Relaxed crystal structures

Mn3RhH (P-4m2), relaxed in r2SCAN:
{"group": "P-4m2", "cell": {"a": 3.8, "c": 4.044}, "sites": [["Mn", "1a", 0, 0, 0], ["Mn", "2g", 0, 0.5, 0.4734], ["Rh", "1b", 0.5, 0.5, 0], ["H", "1d", 0, 0, 0.5]]}

Mn3RuH (P4/mmm), relaxed in r2SCAN:
{"group": "P4/mmm", "cell": {"a": 4.026, "c": 3.56}, "sites": [["Mn", "1a", 0, 0, 0], ["Mn", "2e", 0, 0.5, 0.5], ["Ru", "1c", 0.5, 0.5, 0], ["H", "1b", 0, 0, 0.5]]}

Mn3CoH (P4/mmm), relaxed in r2SCAN:
{"group": "P4/mmm", "cell": {"a": 4.056, "c": 3.365}, "sites": [["Mn", "1a", 0, 0, 0], ["Mn", "2e", 0, 0.5, 0.5], ["Co", "1c", 0.5, 0.5, 0], ["H", "1b", 0, 0, 0.5]]}

Mn3RhH (Ama2), relaxed in r2SCAN:
{"group": "Ama2", "cell": {"a": 8.917, "b": 9.493, "c": 5.518}, "sites": [["Mn", "4a", 0, 0, 0], ["Mn", "4b", 0.25, 0.0693, 0.2621], ["Mn", "4b", 0.25, 0.0821, 0.7519], ["Mn", "4b", 0.25, 0.3433, 0.0153], ["Mn", "8c", 0.0061, 0.2565, 0.7519], ["Rh", "4a", 0, 0, 0.5062], ["Rh", "4b", 0.25, 0.3302, 0.4939], ["H", "8c", 0.1327, 0.1704, 0.0111]]}
